Relaxed structures: Pm-3m YPd3(100) on I4mm Pb2ZrTiO6(110) [perovskite (100)]

2 cells of YPd3(100) on 1 of Pb2ZrTiO6(110), with [01-1] along [1-11]; the film is strained by +1.5% and −1.6% in the plane and +0.2% along its normal. The learned potential PET-MAD placed the film on the substrate, for up to three pairs of terminations. DFT then relaxed up to 6 Å on each side of the interface, with the rest of the substrate held and the rest of the film rigid, and the same atoms of each slab alone.

The interface (30 O, 10 Pb, 18 Pd, 5 Ti, 6 Y and 5 Zr atoms), relaxed in r2SCAN+rVV10:
74
Lattice="5.7721 0 0 -0.1768 5.7694 0 0 0 44.8" pbc="T T F"
Pb 1.295 1.424 7.2
O 4.802 1.561 7.172
O 1.714 3.699 7.301
Pb 4.099 3.858 7.271
Ti 1.473 4.09 9.123
O -0.028 5.157 9.062
O 2.815 5.531 9.09
Zr 4.496 1.129 9.166
O 3.434 2.858 9.221
O 0.628 2.261 9.266
O 1.745 3.916 11.134
Pb 4.185 4.093 11.226
O 4.719 1.111 11.255
Pb 1.432 1.33 11.28
Ti 4.495 1.239 13.212
O 0.276 2.449 13.212
O 3.178 2.515 13.212
Zr 1.508 4.136 13.212
O 3.156 5.418 13.212
O 0.105 5.496 13.212
O 4.691 1.049 15.163
Pb 1.448 1.395 15.222
Pb 4.246 4.279 15.222
O 1.716 3.934 15.28
Zr 4.482 1.251 17.231
O 0.358 2.534 17.231
O 3.08 2.611 17.231
Ti 1.52 4.124 17.231
O 3.074 5.334 17.231
O 0.204 5.4 17.231
Pb 1.448 1.395 19.24
O 1.716 3.934 19.181
Pb 4.246 4.279 19.24
O 4.691 1.049 19.299
Ti 4.492 1.236 21.24
O 3.198 2.534 21.248
O 3.128 5.442 21.232
O 0.285 2.436 21.257
Zr 1.51 4.136 21.25
O 0.076 5.466 21.266
O 4.67 1.047 23.217
Pb 1.485 1.387 23.189
Pb 4.272 4.244 23.187
O 1.749 3.892 23.327
Zr 4.511 1.261 25.287
O 0.613 2.271 25.292
Ti 1.478 4.139 25.316
O -0.147 5.104 25.349
O 3.395 2.941 25.39
O 2.662 5.714 25.387
Y 1.65 1.22 27.149
Y 4.364 4.133 27.179
Pd 4.546 1.216 27.933
Pd 1.517 4.074 27.855
Pd 3.011 2.649 29.58
Pd 0.145 2.674 29.628
Pd 0.078 5.532 29.586
Pd 2.926 5.52 29.601
Y 1.624 1.215 31.645
Pd 4.508 1.213 31.631
Y 4.42 4.101 31.641
Pd 1.537 4.101 31.651
Pd 0.136 2.659 33.657
Pd 3.021 2.659 33.655
Pd 0.047 5.543 33.655
Pd 2.934 5.544 33.657
Y 1.624 1.217 35.726
Pd 4.51 1.219 35.691
Pd 1.535 4.103 35.691
Y 4.422 4.102 35.726
Pd 0.137 2.662 37.668
Pd 3.022 2.661 37.678
Pd 0.047 5.546 37.678
Pd 2.935 5.547 37.668

The strained slab of Pm-3m YPd3(100) alone (18 Pd and 6 Y atoms), relaxed in r2SCAN+rVV10:
24
Lattice="5.7721 0 0 -0.1768 5.7694 0 0 0 24" pbc="T T F"
Y 1.618 1.213 6.987
Y 4.416 4.098 6.987
Pd 4.504 1.213 7.145
Pd 1.529 4.097 7.145
Pd 0.131 2.655 9.014
Pd 3.017 2.655 9.005
Pd 0.042 5.54 9.005
Pd 2.928 5.54 9.014
Y 1.618 1.213 11.068
Pd 4.504 1.213 11.055
Pd 1.53 4.098 11.055
Y 4.416 4.097 11.068
Pd 0.131 2.655 13.078
Pd 3.016 2.655 13.076
Pd 0.042 5.539 13.076
Pd 2.929 5.54 13.078
Y 1.619 1.214 15.147
Pd 4.504 1.215 15.112
Pd 1.53 4.099 15.112
Y 4.417 4.098 15.147
Pd 0.132 2.658 17.089
Pd 3.016 2.657 17.1
Pd 0.042 5.542 17.1
Pd 2.93 5.543 17.089

The interface (30 O, 10 Pb, 18 Pd, 5 Ti, 6 Y and 5 Zr atoms), relaxed in r2SCAN+rVV10:
74
Lattice="5.7721 0 0 -0.1768 5.7694 0 0 0 44.8" pbc="T T F"
O 0.216 2.483 7.113
O 3.113 5.479 7.121
O 3.178 2.519 7.2
Zr 1.514 4.131 7.197
O 0.097 5.491 7.178
Ti 4.5 1.241 7.297
Pb 1.519 1.359 8.99
Pb 4.305 4.229 8.965
O 4.66 1.079 9.092
O 1.671 3.965 9.144
O 3.076 2.59 11.125
O 0.221 5.396 11.148
Zr 4.483 1.246 11.173
O 0.354 2.541 11.162
Ti 1.515 4.126 11.165
O 3.079 5.32 11.158
Pb 1.448 1.395 13.148
O 1.716 3.934 13.089
Pb 4.246 4.279 13.148
O 4.691 1.049 13.207
Ti 4.495 1.239 15.158
O 0.276 2.449 15.158
O 3.178 2.515 15.158
Zr 1.508 4.136 15.158
O 3.156 5.418 15.158
O 0.105 5.496 15.158
O 4.691 1.049 17.108
Pb 1.448 1.395 17.167
O 1.716 3.934 17.226
Pb 4.246 4.279 17.167
Zr 4.482 1.251 19.176
O 0.358 2.534 19.176
O 3.08 2.611 19.176
Ti 1.52 4.124 19.176
O 3.074 5.334 19.176
O 0.204 5.4 19.176
O 1.716 3.945 21.119
O 4.707 1.019 21.239
Pb 1.436 1.398 21.17
Pb 4.232 4.275 21.164
O 0.254 2.462 23.123
O 3.176 2.525 23.146
Ti 4.48 1.223 23.202
Zr 1.519 4.112 23.199
O 3.123 5.453 23.172
O 0.096 5.491 23.27
Pb 1.483 1.258 25.072
Pb 4.359 4.082 25.079
O 4.655 1.212 25.177
O 1.709 3.869 25.262
Y 4.518 1.18 27.351
Y 1.563 4.051 27.413
Pd 1.63 1.163 27.79
Pd 4.447 4.074 27.794
Pd 0.147 2.613 29.574
Pd 3.038 2.616 29.584
Pd 0.06 5.509 29.601
Pd 2.954 5.51 29.579
Pd 1.642 1.18 31.627
Y 4.526 1.179 31.636
Y 1.551 4.062 31.629
Pd 4.437 4.061 31.626
Pd 0.152 2.621 33.643
Pd 3.039 2.622 33.645
Pd 0.065 5.506 33.645
Pd 2.95 5.506 33.643
Pd 1.64 1.181 35.679
Y 4.527 1.18 35.715
Y 1.553 4.065 35.715
Pd 4.438 4.066 35.679
Pd 0.153 2.624 37.667
Pd 3.04 2.625 37.657
Pd 0.066 5.509 37.657
Pd 2.95 5.508 37.667

The interface (30 O, 10 Pb, 18 Pd, 5 Ti, 6 Y and 5 Zr atoms), relaxed in r2SCAN+rVV10:
74
Lattice="5.7721 0 0 -0.1768 5.7694 0 0 0 44.8" pbc="T T F"
Pb 1.295 1.424 7.214
O 4.802 1.561 7.185
O 1.714 3.699 7.315
Pb 4.099 3.858 7.284
Ti 1.473 4.09 9.136
O -0.028 5.157 9.075
O 2.815 5.531 9.103
Zr 4.496 1.129 9.179
O 3.434 2.858 9.235
O 0.628 2.261 9.28
O 1.745 3.916 11.147
Pb 4.185 4.093 11.24
O 4.719 1.111 11.268
Pb 1.432 1.33 11.293
Ti 4.495 1.239 13.226
O 0.276 2.449 13.226
O 3.178 2.515 13.226
Zr 1.508 4.136 13.226
O 3.156 5.418 13.226
O 0.105 5.496 13.226
O 4.691 1.049 15.176
Pb 1.448 1.395 15.235
Pb 4.246 4.279 15.235
O 1.716 3.934 15.294
Zr 4.482 1.251 17.244
O 0.358 2.534 17.244
O 3.08 2.611 17.244
Ti 1.52 4.124 17.244
O 3.074 5.334 17.244
O 0.204 5.4 17.244
O 1.716 3.934 19.195
O 4.691 1.049 19.312
Pb 1.448 1.395 19.253
Pb 4.246 4.279 19.253
O 0.279 2.44 21.248
Zr 1.516 4.128 21.24
O 3.152 5.426 21.247
Ti 4.489 1.246 21.264
O 3.188 2.518 21.253
O 0.103 5.48 21.303
O 4.658 1.077 23.236
Pb 1.457 1.329 23.325
O 1.693 3.952 23.303
Pb 4.319 4.281 23.311
O 0.297 2.605 25.182
O 3.048 2.634 25.215
Ti 1.539 4.107 25.151
O 0.19 5.414 25.164
O 3.002 5.387 25.183
Zr 4.492 1.242 25.283
Pd 0.013 5.585 27.434
Pd 0.159 2.705 27.455
Pd 3.008 2.678 27.456
Pd 2.897 5.525 27.456
Y 1.616 1.222 29.426
Y 4.422 4.115 29.426
Pd 4.507 1.225 29.464
Pd 1.538 4.104 29.515
Pd 0.13 2.662 31.493
Pd 3.024 2.662 31.493
Pd 0.044 5.553 31.494
Pd 2.937 5.556 31.493
Y 1.621 1.223 33.503
Pd 4.509 1.224 33.51
Pd 1.534 4.109 33.51
Y 4.419 4.108 33.503
Pd 0.136 2.666 35.57
Pd 3.022 2.665 35.582
Pd 0.048 5.55 35.582
Pd 2.934 5.551 35.57
Pd 4.51 1.224 37.424
Pd 1.536 4.108 37.424
Y 1.626 1.228 37.668
Y 4.424 4.112 37.668

The strained slab of Pm-3m YPd3(100) alone (18 Pd and 6 Y atoms), relaxed in r2SCAN+rVV10:
24
Lattice="5.7721 0 0 -0.1768 5.7694 0 0 0 24" pbc="T T F"
Pd 0.15 2.649 6.907
Pd 3.036 2.649 6.901
Pd 0.062 5.534 6.901
Pd 2.947 5.533 6.907
Y 1.637 1.206 8.868
Pd 4.523 1.206 8.899
Pd 1.549 4.091 8.899
Y 4.435 4.09 8.868
Pd 0.15 2.648 10.921
Pd 3.036 2.648 10.923
Pd 0.062 5.532 10.923
Pd 2.948 5.533 10.921
Y 1.637 1.204 12.934
Pd 4.524 1.206 12.941
Pd 1.55 4.09 12.941
Y 4.435 4.089 12.934
Pd 0.152 2.648 15.001
Pd 3.038 2.647 15.012
Pd 0.063 5.531 15.012
Pd 2.949 5.532 15.001
Pd 4.525 1.205 16.855
Pd 1.551 4.09 16.855
Y 1.641 1.209 17.098
Y 4.439 4.094 17.098
